Relaxed structures: Fm-3m Ar(100) on I-43d Bi4Si3O12(100)

8 cells of Ar(100) on 1 of Bi4Si3O12(100), with [010] along [001]; the film is strained by −1.1% and −1.1% in the plane and +2.0% along its normal. The learned potential PET-MAD placed the film on the substrate, for up to three pairs of terminations. DFT then relaxed up to 6 Å on each side of the interface, with the rest of the substrate held and the rest of the film rigid, and the same atoms of each slab alone.

The interface (Ar56Bi32O96Si24), relaxed in r2SCAN+rVV10:
208
Lattice="10.2388 0 0 0 10.2388 0 0 0 53.76" pbc="T T F"
O 3.492 2.33 6.648
O 5.059 0.026 6.688
Si 4.612 1.431 7.349
O 4.052 5.006 7.795
O 1.182 4.825 7.913
Bi 3.845 8.925 7.916
O 5.817 2.278 8.104
Bi 1.823 2.095 8.162
O 9.797 1.547 8.548
Si 2.65 5.071 8.593
O 5.632 8.186 8.556
O 3.74 0.775 8.657
O 8.189 3.725 8.909
Bi 5.773 4.239 8.904
O 7.503 6.41 9.234
Bi 9.572 5.408 9.286
O 2.712 3.661 9.547
O 2.654 6.431 9.463
Si 9.009 2.445 9.584
Si 6.514 7.585 9.761
O 3.141 9.016 10.172
O 1.729 1.225 10.345
O 7.296 8.872 10.451
Bi 5.981 0.85 10.595
O 8.119 1.488 10.577
O 10.002 3.43 10.566
Bi 9.396 9.433 10.655
O 5.53 6.952 10.928
O 5.628 3.016 11.031
Si 2.539 0.011 11.055
O 9.674 7.285 11.09
Bi 3.343 6.974 11.39
Bi 1.866 3.362 11.56
O 1.183 5.471 11.693
O 3.84 4.78 11.822
O 3.794 0.629 11.924
O 1.363 9.544 11.978
Si 5.085 3.884 12.325
Si 0.015 6.396 12.328
O 6.462 0.614 12.707
O 8.897 9.624 12.707
O 6.337 4.734 12.935
O 9.021 5.505 12.935
Bi 8.508 3.389 13.15
Bi 6.85 6.85 13.15
O 4.505 2.945 13.539
O 0.614 7.294 13.539
Si 7.679 0 13.601
O 0.386 3.174 13.663
O 4.734 7.065 13.663
Bi 4.29 0.829 14.051
Bi 0.829 9.409 14.051
O 2.174 1.342 14.266
O 2.945 8.897 14.266
O 8.293 1.218 14.495
O 7.065 9.021 14.495
Si 1.28 2.56 14.881
Si 3.84 7.679 14.881
O 8.293 3.902 15.266
O 7.065 6.337 15.266
O 2.174 3.777 15.495
O 2.945 6.462 15.495
Bi 4.29 4.29 15.71
Bi 0.829 5.949 15.71
O 0.386 1.945 16.098
O 4.734 8.293 16.098
O 4.505 2.174 16.223
Si 7.679 5.119 16.16
O 0.614 8.065 16.223
Bi 8.508 1.73 16.611
Bi 6.85 8.508 16.611
O 6.337 0.386 16.826
O 9.021 9.853 16.826
O 6.462 4.505 17.055
O 8.897 5.734 17.055
Si 5.119 1.28 17.44
Si 0 8.959 17.44
O 3.777 4.505 17.826
O 1.342 5.734 17.826
O 3.902 0.386 18.055
O 1.218 9.853 18.055
Bi 1.73 1.73 18.27
Bi 3.389 8.508 18.27
O 5.734 2.174 18.658
Si 2.56 5.119 18.72
O 9.624 8.065 18.658
O 9.853 1.945 18.783
O 5.505 8.293 18.783
Bi 5.949 4.29 19.171
Bi 9.409 5.949 19.171
O 8.065 3.777 19.386
O 7.294 6.462 19.386
O 1.945 3.902 19.615
O 3.174 6.337 19.615
Si 8.959 2.56 20
Si 6.399 7.679 20
O 1.945 1.218 20.386
O 3.174 9.021 20.386
O 8.065 1.342 20.614
O 7.294 8.897 20.614
Bi 5.949 0.829 20.829
Bi 9.409 9.409 20.829
O 9.853 3.174 21.218
O 5.505 7.065 21.218
Si 2.56 0 21.28
O 5.734 2.945 21.342
O 9.624 7.294 21.342
Bi 1.73 3.389 21.73
Bi 3.389 6.85 21.73
O 3.902 4.734 21.945
O 1.218 5.505 21.945
O 3.8 0.587 22.173
O 1.353 9.607 22.178
Si 5.142 3.852 22.548
Si 10.202 6.354 22.552
O 6.478 0.7 22.91
O 8.912 9.613 22.958
O 8.957 5.459 23.063
O 6.308 4.791 23.163
Bi 7.001 6.88 23.312
Bi 8.453 3.26 23.511
O 4.58 2.958 23.792
O 0.514 7.216 23.847
Si 7.66 10.234 23.833
O 0.387 3.312 23.996
Bi 4.291 0.826 24.22
O 3.002 8.716 24.327
Bi 0.876 9.375 24.297
O 2.192 1.392 24.351
O 4.896 6.783 24.35
O 6.846 9.026 24.552
O 8.26 1.229 24.721
Si 1.411 2.645 25.105
O 7.874 6.599 25.318
Si 3.907 7.779 25.327
O 7.689 3.833 25.409
O 2.403 3.814 25.639
Bi 4.504 4.837 25.628
Bi 0.708 5.974 25.942
O 3.112 6.491 26.021
O 8.889 9.467 26.218
O 0.58 1.958 26.303
Si 7.797 5.196 26.276
O 4.706 8.681 26.345
O 0.737 7.97 26.696
Bi 6.958 8.128 26.719
Bi 9.016 1.294 26.99
O 9.218 5.192 27.036
O 6.35 5.51 26.983
Si 9.773 8.774 27.498
O 8.687 7.836 28.189
O 10.212 10.166 28.196
Ar 4.331 3.336 28.867
Ar 1.509 5.647 29.225
Ar 6.339 0.265 29.461
Ar 3.014 9.06 29.583
Ar 7.958 3.608 29.913
Ar 6.156 6.833 30.14
Ar 1.138 2.093 30.297
Ar 9.202 9.336 31.207
Ar 4.245 1.521 32.332
Ar 9.341 6.047 32.344
Ar 3.321 6.633 32.375
Ar 8.738 1.922 33.201
Ar 6.17 4.512 33.166
Ar 6.276 8.887 33.22
Ar 1.579 3.806 33.384
Ar 1.578 9.469 33.444
Ar 1.407 1.576 35.992
Ar 6.526 1.576 35.992
Ar 3.967 4.135 35.992
Ar 9.086 4.135 35.992
Ar 1.407 6.695 35.992
Ar 6.526 6.695 35.992
Ar 3.967 9.255 35.992
Ar 9.086 9.255 35.992
Ar 3.967 1.576 38.632
Ar 9.086 1.576 38.632
Ar 1.407 4.135 38.632
Ar 6.526 4.135 38.632
Ar 3.967 6.695 38.632
Ar 9.086 6.695 38.632
Ar 1.407 9.255 38.632
Ar 6.526 9.255 38.632
Ar 1.407 1.576 41.272
Ar 6.526 1.576 41.272
Ar 3.967 4.135 41.272
Ar 9.086 4.135 41.272
Ar 1.407 6.695 41.272
Ar 6.526 6.695 41.272
Ar 3.967 9.255 41.272
Ar 9.086 9.255 41.272
Ar 3.96 1.568 44.096
Ar 9.08 1.568 44.096
Ar 1.401 4.128 44.096
Ar 6.52 4.128 44.096
Ar 3.96 6.687 44.096
Ar 9.08 6.687 44.096
Ar 1.401 9.247 44.096
Ar 6.52 9.247 44.096
Ar 1.389 1.555 46.865
Ar 6.508 1.555 46.865
Ar 3.948 4.114 46.865
Ar 9.068 4.114 46.865
Ar 1.389 6.674 46.865
Ar 6.508 6.674 46.865
Ar 3.948 9.234 46.865
Ar 9.068 9.234 46.865

The strained slab of Fm-3m Ar(100) alone (Ar56), relaxed in r2SCAN+rVV10:
56
Lattice="10.2388 0 0 0 10.2388 0 0 0 30.24" pbc="T T F"
Ar 1.473 2.279 6.648
Ar 4.808 4.059 6.627
Ar 1.526 5.911 6.645
Ar 6.609 7.383 6.639
Ar 9.936 9.184 6.638
Ar 6.621 0.77 6.669
Ar 8.429 4.089 6.667
Ar 3.305 9.212 6.669
Ar 4.041 1.538 9.187
Ar 9.187 1.502 9.198
Ar 4.077 6.629 9.225
Ar 9.187 6.656 9.192
Ar 1.508 4.08 10.046
Ar 6.639 4.088 10.039
Ar 1.52 9.206 10.048
Ar 6.606 9.197 10.039
Ar 1.518 1.541 12.74
Ar 6.637 1.541 12.74
Ar 4.078 4.101 12.74
Ar 9.197 4.101 12.74
Ar 1.518 6.661 12.74
Ar 6.637 6.661 12.74
Ar 4.078 9.22 12.74
Ar 9.197 9.22 12.74
Ar 4.078 1.541 15.38
Ar 9.197 1.541 15.38
Ar 1.518 4.101 15.38
Ar 6.637 4.101 15.38
Ar 4.078 6.661 15.38
Ar 9.197 6.661 15.38
Ar 1.518 9.22 15.38
Ar 6.637 9.22 15.38
Ar 1.518 1.541 18.02
Ar 6.637 1.541 18.02
Ar 4.078 4.101 18.02
Ar 9.197 4.101 18.02
Ar 1.518 6.661 18.02
Ar 6.637 6.661 18.02
Ar 4.078 9.22 18.02
Ar 9.197 9.22 18.02
Ar 4.071 1.533 20.844
Ar 9.191 1.533 20.844
Ar 1.512 4.093 20.844
Ar 6.631 4.093 20.844
Ar 4.071 6.653 20.844
Ar 9.191 6.653 20.844
Ar 1.512 9.212 20.844
Ar 6.631 9.212 20.844
Ar 1.5 1.52 23.613
Ar 6.619 1.52 23.613
Ar 4.059 4.08 23.613
Ar 9.179 4.08 23.613
Ar 1.5 6.64 23.613
Ar 6.619 6.64 23.613
Ar 4.059 9.199 23.613
Ar 9.179 9.199 23.613
